Relaxed structures: V3Os on amorphous Al2O3

The learned potential PET-MAD made the oxide and the electrode by melting and quenching. DFT then relaxed the atoms toward forces of 0.1 eV/Å.

A periodic stack of oxide and electrode (Al58O87Os22V66), relaxed in r2SCAN:
233
Lattice="10.5 0 0 0 10.5 0 0 0 27.9557" pbc="T T T"
Al 2.576 6.186 0.002
Al 3.251 9.188 0.011
O 8.979 2.477 0.075
O 0.924 6.659 0.328
O 9.194 5.714 0.367
O 8.942 8.29 0.416
Al 1.739 2.927 0.508
O 6.556 6.702 0.5
O 4.558 10.125 0.544
Al 8.702 10.165 0.569
Al 4.835 1.293 0.704
O 3.534 2.504 0.653
O 0.283 3.823 1.207
Al 5.254 5.737 1.213
O 1.961 9.305 1.195
O 1.205 1.354 1.35
Al 7.569 7.807 1.416
O 3.651 6.372 1.52
Al 0.086 5.556 1.612
Al 9.45 2.554 1.837
O 7.338 9.498 1.776
O 9.293 0.734 1.898
O 5.88 1.385 2.134
O 7.978 3.428 2.478
O 5.908 4.992 2.629
Al 0.388 0.744 2.857
O 1.321 6.01 2.853
Al 1.893 9.258 2.942
O 7.401 6.995 2.973
Al 6.607 10.46 3.005
Al 7.779 5.151 3.11
Al 2.965 6.421 3.134
O 9.519 5.524 3.152
Al 6.621 2.562 3.251
O 0.122 9.448 3.355
O 10.412 2.325 3.504
O 2.077 0.372 3.713
O 2.794 8.044 3.841
O 7.322 1.163 4.148
O 5.851 9.267 4.118
O 3.576 5.151 4.156
O 5.321 3.123 4.311
Al 0.289 5.955 4.31
Al 5.38 4.957 4.39
Al 6.729 7.684 4.467
O 7.275 4.721 4.766
Al 9.89 8.899 4.891
Al 0.159 2.914 5.136
O 0.949 4.555 5.229
O 0.456 7.471 5.17
O 5.57 6.579 5.261
O 8.221 8.162 5.258
Al 2.341 0.619 5.459
O 4.162 0.862 5.623
Al 2.702 4.846 5.73
Al 2.401 8.048 5.686
Al 5.175 9.877 5.717
O 9.246 10.327 5.821
Al 7.986 1.196 5.856
Al 4.96 2.446 5.904
O 9.053 2.806 5.853
O 1.358 1.973 6.015
O 4.124 8.612 6.242
O 1.663 9.61 6.155
Al 7.758 3.959 6.289
O 2.84 6.473 6.309
O 3.934 3.782 6.449
O 6.669 2.495 6.493
O 6.719 10.289 6.455
Al 8.086 9.22 6.781
Al 4.682 7.064 7.042
O 7.652 5.138 7.551
O 6.257 7.598 7.893
O 8.868 8.089 7.863
V 1.256 1.758 8.046
V 1.408 10.002 8.11
V 4.286 4.072 8.44
Al 7.802 6.747 8.427
Os 7.021 1.847 8.725
V 3.478 1.018 8.857
V 9.53 0.952 9.234
V 6.579 4.485 9.179
Os 3.445 6.282 9.328
V 9.521 9.118 9.366
V 5.794 10.434 9.688
V 2.674 3.233 9.815
V 5.49 7.376 9.81
V 3.293 9.094 9.808
V 10.445 3.367 9.969
V 1.438 8.098 10.141
V 5.245 2.504 10.287
V 1.241 0.579 10.456
V 7.934 2.966 10.644
V 1.494 5.462 10.754
V 9.766 6.999 10.773
Os 7.55 5.863 10.855
V 7.774 0.373 10.992
V 4.312 4.962 11.184
Os 3.569 0.852 11.333
Os 7.71 8.493 11.331
Os 5.041 9.228 11.678
Os 10.321 9.536 11.75
Os 9.853 1.843 11.868
V 1.677 3.015 11.863
Os 3.236 7.119 11.919
V 9.759 4.798 12.065
Os 6.319 4.054 12.283
Os 6.138 1.32 12.517
V 6.018 6.869 12.507
V 3.976 2.938 12.598
V 2.406 9.303 12.57
V 0.656 7.215 12.735
V 8.747 0.053 13.35
V 1.395 0.923 13.332
Os 1.977 4.986 13.281
V 8.207 2.776 13.484
V 8.766 7.615 13.594
V 6.642 9.393 13.609
V 4.24 0.52 13.953
Os 4.433 8.224 14.039
V 0.38 3.081 14.132
V 4.439 5.299 14.183
Os 7.517 5.314 14.157
Os 0.336 9.403 14.433
V 2.253 7.178 14.555
V 5.748 3.122 14.739
V 10.113 5.324 14.673
V 2.958 2.994 14.841
V 6.523 7.275 15.106
Os 6.945 1 15.202
V 9.644 1.142 15.401
V 2.649 9.395 15.643
V 0.084 7.485 15.833
Os 1.645 1.107 15.851
Os 8.434 3.56 15.947
V 5.467 9.433 15.898
V 2.005 5.143 15.979
V 8.345 9.284 15.969
V 4.264 1.142 16.438
V 4.072 6.958 16.373
V 8.424 6.456 16.499
V 6.33 5.245 16.631
V 0.28 3.299 16.686
V 4.23 4.084 16.822
V 6.346 2.686 17.094
V 0.089 9.702 17.104
Os 8.575 1.287 17.62
V -0.001 5.613 17.575
V 1.955 7.616 17.571
V 2.49 2.83 17.723
Os 6.706 7.911 17.702
V 6.383 0.051 17.83
V 4.163 9.208 18.042
V 0.428 1.368 18.19
V 2.377 10.423 18.212
V 8.371 3.816 18.422
V 4.835 6.428 18.471
V 9.737 7.738 18.507
V 2.414 5.443 18.573
Os 4.457 1.499 18.67
V 8.25 9.615 18.938
Os 5.361 4.202 19.042
V 6.835 2.228 19.419
Al 7.242 6.042 19.621
O 8.51 4.793 20.34
O 2.263 5.711 20.521
O 10.018 7.387 20.526
O 8.173 9.582 20.941
O 4.754 3.876 21.074
Al 0.927 6.613 21.247
O 7.159 7.121 21.158
O 6.746 1.92 21.324
Al 3.708 5.202 21.429
Al 8.702 7.981 21.543
Al 7.121 0.223 21.802
Al 9.295 4.296 21.78
Al 5.784 7.886 22.055
Al 5.857 3.187 22.216
O 4.301 6.807 22.192
O 0.243 5.181 22.27
O 5.541 9.742 22.266
O 1.565 7.592 22.591
O 2.992 4.393 22.929
O 9 3.15 22.956
O 9.254 7.645 23.237
O 7.826 0.506 23.316
O 6.31 4.489 23.256
O 4.937 2.092 23.364
Al 4.687 0.23 23.51
Al 1.355 4.721 23.625
Al 3.057 7.036 23.581
O 6.579 7.554 23.61
O 2.983 0.747 23.937
Al 3.185 2.72 23.927
Al 8.468 1.914 24.019
Al 6.023 5.921 24.125
Al 0.364 7.571 24.136
O 1.456 3.084 24.288
O 1.611 6.232 24.536
O 3.424 8.629 24.482
Al 8.122 7.598 24.705
O 0.639 9.324 24.69
O 4.404 6.305 24.779
Al 2.284 9.943 24.924
O 5.458 0.3 25.125
O 9.829 1.322 25.052
Al 5.532 2.084 25.29
O 7.278 2.325 25.308
O 8.182 9.277 25.366
O 4.043 3.072 25.489
O 7.201 6.183 25.494
Al 0.397 2.64 25.619
Al 9.746 10.111 25.552
O 9.772 7.264 25.685
Al 4.401 7.758 25.756
O 10.128 4.115 26.003
Al 6.666 9.883 26.097
O 5.791 8.451 26.399
O 2.397 10.117 26.688
O 1.325 2.015 26.952
Al 6.695 5.6 27.041
Al 7.436 2.256 27.136
Al 4.053 3.559 27.216
O 7.466 4.098 27.217
O 3.321 7.579 27.155
O 5.589 2.2 27.253
O 10.137 10.226 27.294
O 7.473 0.39 27.355
Al 9.227 4.155 27.446
Al 9.917 7.132 27.432
O 2.499 4.47 27.614
O 5.049 5.003 27.557
Al 1.183 0.393 27.808

A periodic stack of oxide and electrode (Al58O87Os22V66), relaxed in r2SCAN:
233
Lattice="10.5 0 0 0 10.5 0 0 0 27.7452" pbc="T T T"
O 7.257 2.47 0.233
O 2.481 1.466 0.305
Al 2.52 7.836 0.423
O 7.033 7.522 0.476
Al 8.393 1.177 0.709
O 2.206 9.501 0.737
O 4.306 7.828 0.814
Al 0.407 9.806 0.912
O 0.362 3.152 1.132
O 5.203 3.594 1.079
Al 7.01 4.168 1.14
Al 1.424 4.676 1.224
O 2.039 6.576 1.534
O 10.382 8.335 1.643
Al 2.628 0.49 1.816
O 10.416 5.326 2.081
O 8.677 0.866 2.335
O 6.579 5.601 2.254
Al 7.208 7.227 2.265
O 0.925 0.416 2.351
Al 9.76 3.7 2.393
Al 4.143 3.42 2.514
O 8.019 3.726 2.509
O 2.686 4.411 2.524
Al 4.461 8.283 2.536
Al 10.366 7.002 2.69
O 3.647 1.744 2.878
O 3.687 9.797 2.934
O 6.152 8.465 3.039
Al 2.534 6.056 3.143
O 8.666 7.219 3.245
Al 10.058 0.92 3.373
O 3.998 6.893 3.613
O 10.106 2.719 3.821
O 5.107 4.008 3.92
Al 6.976 4.609 3.877
O 1.147 6.692 4.034
Al 4.102 0.569 4.126
O 5.864 0.443 4.586
Al 6.322 9.231 4.684
O 8.87 5.119 4.803
O 6.644 6.209 4.839
O 9.896 10.471 4.774
O 7.377 3.104 5.018
Al 8.374 6.855 5.006
Al 9.124 3.432 5.13
Al 4.997 6.719 5.131
O 2.476 3.644 5.195
Al 4.149 3.898 5.453
O 7.735 8.657 5.462
O 4.936 8.456 5.558
O 3.321 0.264 5.692
Al 6.457 1.781 5.671
Al 0.942 6.838 5.798
O 9.869 7.61 5.826
Al 9.335 9.332 5.887
O 4.843 2.4 6.149
O 4.356 5.509 6.228
Al 1.266 3.538 6.424
O 10.098 2.733 6.455
O 2.24 7.885 6.466
O 0.839 5.272 6.634
Al 3.564 9.17 6.571
O 7.509 1.125 6.915
Al 3.688 1.371 7.204
O 9.806 10.21 7.401
Al 9.253 1.475 7.485
O 2.264 2.578 7.6
V 4.37 5.681 8.215
V 1.054 9.82 8.319
V 2.281 7.786 8.47
Os 0.413 5.624 8.644
V 6.956 1.18 8.844
V 3.179 3.818 8.935
V 6.109 3.867 8.984
V 3.676 9.968 9.171
V 1.893 1.432 9.317
V 8.655 5.388 9.264
V 6.221 6.883 9.368
V 9.535 10.224 9.626
V 10.491 7.734 9.756
V 4.674 1.866 9.859
V 8.69 2.535 9.893
V 0.423 3.812 10.255
Os 2.269 5.738 10.398
V 3.9 7.609 10.379
V 5.82 9.864 10.608
V 4.94 4.892 10.697
V 8.053 7.973 10.664
Os 1.615 9.478 10.732
V 6.618 2.764 11.106
V 2.638 3.203 11.143
V 7.633 5.228 11.234
V 0.29 1.011 11.297
V 8.055 0.526 11.412
V 10.039 6.101 11.499
V 3.298 0.598 11.562
V 5.815 7.205 11.75
V 9.529 3.164 12.102
V 1.628 7.41 12.101
V 9.74 8.957 12.15
V 3.718 5.759 12.595
Os 5.62 0.863 12.741
V 4.449 3.094 12.705
V 3.89 8.898 12.837
V 6.878 9.304 12.846
V 1.442 2.158 13.042
V 1.135 4.881 12.955
V 7.987 7.016 13.149
V 6.29 4.951 13.21
Os 7.498 2.802 13.381
V 1.456 9.775 13.402
V 9.658 0.676 13.6
V 8.974 5.14 14.013
V 3.433 0.958 14.113
Os 10.493 7.342 14.062
Os 5.418 7.61 14.275
Os 2.698 6.902 14.473
V 2.571 3.624 14.602
V 10.058 3.105 14.659
V 7.653 0.792 14.94
Os 8.084 8.795 14.892
V 5.306 2.472 14.994
Os 4.688 5.009 14.994
V 5.385 10.125 15.127
Os 1.158 1.248 15.366
V 0.668 5.376 15.496
V 7.015 6.172 15.59
V 2.918 9.457 15.634
Os 10.442 9.564 15.629
V 7.306 3.571 15.745
V 9.22 7.129 16.495
V 1.466 7.689 16.471
V 3.463 1.612 16.651
V 2.97 5.391 16.74
V 9.184 4.618 16.79
V 4.563 7.222 16.789
Os 9.194 2.013 16.939
Os 1.051 3.289 16.947
V 6.613 8.666 16.902
Os 6.388 1.29 17.02
Os 5.355 4.299 17.404
V 8.652 10.118 17.355
Os 1.653 10.216 17.571
Os 4.29 10.155 17.755
V 6.98 6.041 17.917
V 0.95 5.812 18.172
V 7.683 3.314 18.322
V 10.486 8.405 18.343
Os 2.919 7.729 18.394
Os 2.971 3.648 18.473
V 4.96 2.135 18.725
Os 8.182 8.316 18.923
Os 9.088 5.888 19.053
V 10.186 3.774 19.159
V 4.031 5.46 19.302
Al 3.441 0.129 20.265
O 5.298 2.143 20.564
O 7.828 0.876 20.783
O 7.717 8.697 20.805
O 2.293 9.454 20.79
O 0.007 3.24 20.921
O 4.709 4.788 21.001
O 2.728 1.718 21.131
Al 9.128 2.081 21.143
O 10.274 0.675 21.219
Al 3.979 3.121 21.323
Al 8.858 9.946 21.331
O 4.934 10.079 21.303
Al 6.18 0.869 21.386
Al 7.777 6.957 21.444
O 5.826 7.191 21.736
Al 0.952 9.95 21.687
Al 1.447 2.792 21.796
O 10.214 8.726 21.883
O 2.528 4.144 22.1
O 7.406 5.154 22.165
Al 5.697 5.522 22.199
Al 4.97 8.619 22.304
O 8.646 2.551 22.86
O 6.39 1.323 23.034
O 8.51 10.074 23.077
O 4.409 2.926 23.184
O 8.229 7.373 23.193
Al 8.383 4.254 23.318
O 3.534 8.542 23.444
O 1.319 10.337 23.43
O 0.926 2.586 23.501
Al 9.515 8.583 23.539
Al 3.481 4.362 23.56
O 4.949 5.393 23.823
O 5.9 8.953 23.804
Al 8.004 1.071 23.892
O 9.838 4.824 24.161
Al 2.025 8.945 24.254
Al 0.674 1.13 24.439
Al 5.377 1.944 24.371
O 0.544 7.996 24.437
Al 7.204 8.021 24.492
Al 0.738 3.917 24.662
O 2.333 4.749 24.841
Al 4.462 9.419 24.827
O 4.251 0.7 24.932
O 7.511 4.354 24.894
O 9.539 0.83 25.002
O 6.85 1.137 25.34
O 8.573 8.783 25.303
Al 5.861 5.036 25.388
O 6.761 6.764 25.737
O 1.649 1.509 25.827
O 5.244 3.33 25.81
O 2.847 9.434 25.758
Al 9.018 4.575 25.947
Al 0.321 7.558 26.143
O 10.4 3.449 26.191
O 5.487 8.995 26.293
Al 9.255 10.159 26.347
Al 2.866 5.448 26.425
O 9.596 6.325 26.424
Al 3.133 0.679 26.488
O 4.589 5.957 26.521
Al 6.286 0.059 26.621
O 1.952 6.993 26.673
O 0.042 9.084 26.934
Al 8.008 6.666 27.063
Al 5.452 7.454 27.207
O 4.922 0.919 27.381
Al 0.891 2.264 27.395
Al 5.539 2.564 27.413
O 7.818 4.942 27.445
O 7.803 10.316 27.446
O 2.204 4.288 27.476
O 10.069 0.874 27.697

A periodic stack of oxide and electrode (Al58O87Os22V66), relaxed in r2SCAN:
233
Lattice="10.5 0 0 0 10.5 0 0 0 28.0814" pbc="T T T"
O 8.521 8.43 0.169
O 6.216 0.019 0.395
O 0.805 0.672 0.418
O 5.902 7.392 0.466
O 8.447 1.819 0.621
Al 6.644 5.842 0.707
Al 6.815 8.857 0.719
Al 9.619 7.207 0.846
Al 9.974 1.363 1.34
Al 3.611 5.989 1.341
Al 2.286 1.355 1.412
O 5.156 4.975 1.45
Al 2.161 8.725 1.547
O 8.183 6.369 1.666
Al 7.255 0.852 1.845
O 0.647 7.686 1.786
O 3.267 2.686 2.136
O 6.178 2.154 2.29
O 3.402 7.6 2.279
Al 4.957 3.338 2.392
O 2.34 5.185 2.389
O 7.123 9.511 2.358
O 2.426 10.299 2.39
O 0.752 2.023 2.526
O 9.037 0.748 2.733
Al 1.232 6.423 3.01
Al 8.447 6.043 3.327
O 10.191 5.682 3.391
Al 2.546 3.562 3.545
Al 10.237 1.27 3.899
O 4.296 4.08 3.926
O 8.046 4.473 3.997
Al 7.035 8.962 4.009
Al 2.4 0.18 4.148
Al 3.771 7.768 4.122
O 8.2 7.504 4.28
O 5.613 7.91 4.291
O 1.878 7.354 4.358
O 2.788 1.844 4.625
Al 10.039 4.383 4.616
O 0.718 0.039 4.772
O 1.394 4.335 4.801
O 3.505 9.47 4.8
O 9.904 2.63 4.923
O 7.15 10.347 5.007
Al 4.518 4.795 5.5
O 4.016 6.505 5.475
O 5.506 2.151 5.743
Al 7.578 4.343 5.708
O 6.142 5.312 6.006
O 9.124 5.383 6.006
Al 5.694 7.183 5.975
Al 8.757 7.177 5.971
Al 1.365 7.444 6.044
Al 6.902 1.178 6.088
Al 3.849 2.052 6.061
O 10.21 8.123 6.081
O 7.868 2.771 6.448
O 3.431 3.777 6.518
Al 0.179 9.859 6.462
Al 1.765 4.384 6.59
Al 3.627 9.488 6.607
O 9.354 0.539 6.667
Al 9.57 2.278 6.717
O 7.291 7.686 6.77
O 1.977 8.906 6.827
O 5.038 8.548 7.01
O 1.542 6.066 7.098
O 3.582 0.662 7.158
O 0.461 3.335 7.194
O 6.867 0.32 7.703
Al 6.602 8.979 7.93
V 8.878 0.11 8.733
Os 1.082 10.04 8.849
V 10.325 4.021 8.899
V 1.689 6.626 9.093
V 3.657 0.542 9.161
V 5.934 0.993 9.358
V 0.882 1.956 9.437
Os 4.147 6.725 10.003
V 8.525 2.608 10.074
V 3.812 2.8 10.117
V 6.535 4.616 10.093
Os 1.68 4.62 10.199
V 0.04 8.593 10.228
V 7.93 8.723 10.359
V 5.369 8.976 10.355
V 9.61 5.942 10.457
V 2.817 8.852 10.534
V 9.919 0.47 10.882
V 7.259 0.458 11.095
Os 6.882 6.619 11.217
Os 2.082 0.728 11.28
V 0.039 3.031 11.415
V 4.009 4.766 11.425
V 6.187 2.863 11.641
V 1.786 6.95 11.682
V 4.581 0.753 11.777
V 8.394 4.659 12.197
V 2.48 2.916 12.268
V 4.366 7.153 12.325
Os 9.665 7.224 12.394
V 8.603 1.952 12.576
Os 5.981 9.19 12.732
Os 0.82 9.343 12.681
V 0.834 5.106 12.799
V 8.734 9.771 12.862
V 3.319 9.146 13.038
V 5.808 5.129 13.127
V 0.319 1.24 13.353
V 7.374 7.324 13.542
V 6.64 1.049 13.635
V 4.609 2.761 13.799
Os 3.173 5.31 13.843
V 2.704 0.91 13.886
V 10.126 3.366 14.077
Os 7.352 3.452 14.202
V 1.541 7.306 14.216
Os 9.336 5.726 14.535
V 4.83 0.044 14.783
V 2.149 3.333 14.759
Os 5.054 7.198 14.821
Os 9.588 8.488 14.864
V 7.114 9.614 15.07
V 0.835 10.144 15.138
V 8.848 1.045 15.215
V 7.004 5.42 15.605
Os 4.819 4.276 15.797
V 3.094 9.263 15.793
V 0.801 5.091 15.87
V 6.246 2.038 16.245
Os 7.433 7.629 16.244
V 3.392 1.753 16.272
V 8.894 3.673 16.258
V 3.152 6.505 16.313
V 0.493 2.043 16.49
V 0.981 7.997 16.605
V 9.413 6.4 17.057
Os 5.074 8.634 17.131
V 9.505 9.769 17.163
V 2.659 4.303 17.393
V 5.205 6.112 17.647
V 7.028 10.224 17.563
V 4.514 0.521 17.748
Os 1.643 10.28 17.686
Os 8.527 1.831 17.946
V 7.568 4.591 17.976
V 4.816 3.336 18.144
Os 2.212 2.17 18.287
V 10.389 3.874 18.268
Os 1.208 6.166 18.335
V 2.969 8.286 18.385
Os 7.919 7.893 18.736
V 10.389 0.825 18.978
V 0.067 8.285 19.043
V 6.481 1.313 19.192
Os 9.191 5.646 19.411
V 3.273 6.126 19.457
V 5.606 8.122 19.471
V 6.431 5.816 19.779
Al 8.366 3.115 20.177
Al 8.29 9.663 20.444
O 9.89 10.481 20.623
O 7.054 0.366 20.89
O 6.796 3.505 21.238
O 0.752 8.363 21.164
O 2.919 6.226 21.319
O 4.753 1.296 21.404
Al 2.643 8.14 21.405
O 5.493 8.692 21.395
O 2.655 10.046 21.375
O 1.219 1.648 21.628
Al 0.874 10.25 21.62
O 6.725 5.981 21.689
Al 2.994 1.375 21.826
O 9.211 3.29 21.802
O 3.522 3.385 21.823
O 9.518 5.96 21.78
Al 5.272 2.936 21.917
Al 5.681 10.388 21.904
Al 8.082 4.816 22.042
Al 9.859 7.661 22.026
O 8.302 8.556 22.038
Al 6.743 7.664 22.132
Al 2.755 4.865 22.427
Al 0.29 2.902 22.476
O 1.046 4.521 22.856
O 2.901 7.968 23.251
O 0.701 9.963 23.367
O 3.008 1.208 23.638
O 0.071 7.342 23.643
O 5.462 2.803 23.676
Al 10.21 5.593 23.653
O 5.513 10.387 23.656
O 8.329 5.232 23.799
O 3.81 5.341 23.847
O 6.083 7.395 23.799
O 0.31 2.275 24.13
Al 4.229 7.095 24.109
Al 1.392 8.416 24.324
Al 1.458 0.721 24.419
Al 4.581 1.377 24.486
Al 4.837 4.106 24.763
Al 7.141 6.204 24.773
Al 5.63 9.428 25.217
O 0.036 5.037 25.364
O 5.932 5.209 25.444
O 2.032 9.72 25.429
O 3.888 2.856 25.562
O 4.401 8.079 25.623
Al 0.262 3.138 25.715
O 1.829 7.099 25.677
O 8.369 6.757 25.948
O 7.163 9.182 25.899
O 4.85 0.367 25.957
O 1.325 1.484 26.14
Al 8.644 8.54 26.441
O 10.171 9.334 26.393
O 9.204 3.349 26.546
Al 2.696 2.494 26.749
Al 9.094 5.23 26.667
Al 1.356 5.711 26.743
Al 3.014 7.888 26.737
O 1.629 3.9 26.838
Al 1.101 10.177 26.94
O 6.172 2.497 27.198
Al 5.221 1.111 27.514
Al 7.754 2.99 27.548
O 7.665 4.788 27.797
O 10.325 6.054 27.75
O 2.886 6.351 27.819
O 2.317 9.047 27.911
O 3.432 1.489 28.011

A periodic stack of oxide and electrode (Al58O87Os22V66), relaxed in r2SCAN:
233
Lattice="10.5 0 0 0 10.5 0 0 0 27.3624" pbc="T T T"
O 7.675 0.298 0.104
O 7.473 2.991 0.077
Al 4.501 4.74 0.297
Al 7.273 6.706 0.251
O 4.766 3.055 0.85
O 2.886 5.214 0.858
O 0.265 6.297 1.043
Al 1.775 7.417 1.042
O 4.104 0.528 1.15
O 3.384 8.372 1.079
Al 2.525 10.031 1.082
Al 0.389 2.031 1.198
O 0.984 3.66 1.281
O 6.351 7.881 1.39
Al 6.414 3.087 1.544
Al 8.052 0.553 1.784
O 1.101 9.007 1.813
O 1.743 1.09 1.945
O 8.138 6.432 1.862
Al 4.767 7.988 2.069
O 6.574 1.44 2.331
O 9.457 1.64 2.277
Al 1.784 4.896 2.346
Al 9.743 6.07 2.442
O 8.43 9.561 2.457
Al 5.043 0.589 2.633
O 6.307 4.355 2.688
O 2.149 6.629 2.73
Al 7.725 8.025 2.662
O 5.051 9.405 3.12
Al 2.453 2.039 3.293
O 2.845 3.786 3.366
O 4.668 6.743 3.398
Al 0.28 8.807 3.39
O 0.171 4.936 3.453
O 9.482 7.482 3.564
O 4 1.34 3.862
Al 9.954 1.309 3.943
Al 5.959 5.532 3.889
Al 2.884 7.105 4.326
O 1.046 1.991 4.362
O 7.04 7.975 4.386
O 10.332 10.177 4.358
O 1.378 8.084 4.621
Al 5.527 8.898 4.768
Al 3.434 4.215 5.035
O 7.422 5.557 5.066
O 8.688 1.335 5.19
Al 0.544 5.019 5.188
Al 8.526 7.109 5.203
O 5.084 4.737 5.268
O 2.305 5.566 5.264
O 5.889 0.034 5.371
O 3.997 8.228 5.463
Al 4.517 1.388 5.643
O 3.121 2.709 5.913
O 10.068 6.272 5.893
O 6.097 2.449 5.979
Al 7.177 1.027 6.096
Al 6.643 4.207 6.127
Al 0.449 7.816 6.117
O 9.333 8.584 6.096
Al 9.56 10.379 6.114
Al 1.402 2.137 6.154
O 0.277 3.58 6.207
O 3.613 0.294 6.759
O 0.509 0.744 6.794
O 1.661 8.489 7.147
Al 3.425 8.953 7.069
O 8.117 0.14 7.33
O 7.939 4.101 7.384
Al 9.613 3.342 7.603
V 4.138 0.728 8.603
Os 0.67 1.156 8.893
V 7.286 7.093 8.877
V 1.323 8.226 8.995
V 8.666 9.797 9.162
V 6.699 0.749 9.292
V 9.296 5.237 9.275
V 5.176 8.963 9.252
V 7.227 4.053 9.425
V 0.938 3.47 9.615
Os 3.433 7.173 9.581
V 9.166 2.034 9.895
V 3.447 4.293 9.932
V 9.711 7.508 9.908
V 5.204 2.626 10.017
V 2.933 9.745 10.071
V 5.46 6.08 10.222
V 1.32 5.765 10.251
V 2.673 1.654 10.621
V 7.019 8.416 10.62
V 0.355 9.997 10.637
V 7.832 5.975 11.226
V 5.178 0.27 11.255
V 9.552 3.938 11.332
Os 8.132 0.395 11.463
V 1.713 7.789 11.601
V 7.023 2.639 11.656
Os 0.345 1.72 11.78
V 4.41 8.381 11.831
V 2.1 3.845 11.977
Os 9.208 8.513 11.953
V 5.304 4.351 12.135
V 3.5 5.974 12.077
V 10.228 6.007 12.346
V 2.378 10.15 12.449
V 4.341 2.102 12.671
Os 6.151 6.734 12.864
V 6.715 9.318 12.853
V 10.006 0.035 13.442
V 8.152 4.815 13.437
Os 8.754 2.267 13.514
V 6.632 1.042 13.74
Os 0.31 3.824 13.734
Os 0.586 8.114 13.734
V 1.864 1.714 13.861
V 1.736 5.815 14.002
V 8.3 7.464 14.012
V 3.248 7.899 14.104
Os 4.365 10.493 14.111
V 3.306 3.664 14.252
V 6.361 3.394 14.504
Os 4.537 5.677 14.59
V 5.633 8.264 14.901
Os 1.842 10.021 14.974
Os 7.511 9.619 15.284
Os 9.947 6.128 15.432
V 9.005 3.879 15.62
V 6.936 5.61 15.638
V 9.831 9.183 15.62
Os 0.007 1.257 15.769
V 1.238 3.494 16.023
Os 7.817 1.583 16.055
V 5.334 1.429 16.178
V 1.671 7.743 16.168
V 2.566 5.601 16.401
V 2.875 1.462 16.543
V 4.607 4.071 16.589
Os 3.823 9.373 16.665
V 4.774 7.028 16.771
V 7.679 7.644 16.832
V 6.95 3.522 17.31
V 1.226 9.96 17.447
V 6.212 9.877 17.476
V 0.499 5.417 17.628
V 8.935 10.266 17.618
Os 9.451 2.968 17.736
Os 10.149 7.836 17.714
V 8.617 5.552 17.892
Os 2.461 3.341 18.266
V 0.676 1.528 18.445
V 6.256 5.66 18.443
V 2.475 7.8 18.413
V 4.772 2.583 18.531
V 3.617 0.282 18.604
Os 6.976 1.415 18.612
Os 3.719 5.617 18.562
V 5.377 8.032 19.012
V 7.742 7.867 19.261
O 7.876 5.84 19.721
Al 10.324 7.458 20.115
O 0.174 0.949 20.238
Al 3.043 2.111 20.539
Al 1.374 10.101 20.454
O 1.427 8.218 20.563
O 3.06 0.296 20.734
O 7.605 1.654 20.651
O 6.265 7.893 20.866
O 8.917 8.223 20.898
Al 9.349 1.845 20.994
O 4.683 2.898 21.096
O 9.844 3.545 21.077
Al 8.739 5.006 21.094
O 10.409 5.946 21.158
Al 6.414 2.655 21.491
O 2.196 3.111 21.737
Al 0.9 4.388 21.686
O 2.446 5.51 21.818
O 7.301 4.149 21.869
Al 2.115 7.22 21.889
Al 3.731 4.23 22.044
Al 5.074 7.256 22.016
O 3.609 8.203 22.086
Al 7.667 8.081 22.15
O 5.068 5.509 22.261
O 1.261 10.239 22.339
O 9.301 1.213 22.71
O 8.392 6.258 22.657
Al 2.95 9.796 22.753
O 7.596 9.538 23.002
O 6.329 1.796 23.094
Al 6.777 5.394 23.07
O 1.022 7.481 23.209
Al 7.709 0.67 23.379
O 0.145 4.647 23.381
Al 10.118 6.382 23.384
O 6.309 7.337 23.356
Al 0.247 0.561 23.515
O 3.849 0.547 23.551
O 4.181 3.589 23.692
Al 4.781 1.943 24.005
O 2.725 9.044 24.423
O 0.754 1.992 24.531
O 6.5 4.704 24.714
Al 10.462 3.588 24.787
Al 4.645 4.893 24.858
Al 1.096 8.298 24.943
O 10.014 7.094 24.995
O 0.357 10.039 24.975
O 7.812 0.621 25.14
O 4.494 6.586 25.094
Al 5.766 7.721 25.052
Al 3.783 10.201 25.278
O 8.82 3.231 25.378
O 5.383 9.429 25.451
O 4.618 1.41 25.716
Al 1.086 0.948 26.01
O 0.683 4.657 26.045
Al 7.048 9.798 26.134
O 3.71 4.229 26.168
Al 7.592 4.376 26.203
O 7.158 7.97 26.222
Al 8.434 1.73 26.44
Al 10.371 6.264 26.548
O 1.325 7.528 26.607
O 2.474 10.405 26.645
O 8.596 5.724 26.756
O 2.175 2.298 26.87
Al 2.011 4.072 27.042
O 10.172 1.427 27.054
Al 3.875 1.819 27.249
O 6.098 5.364 27.298
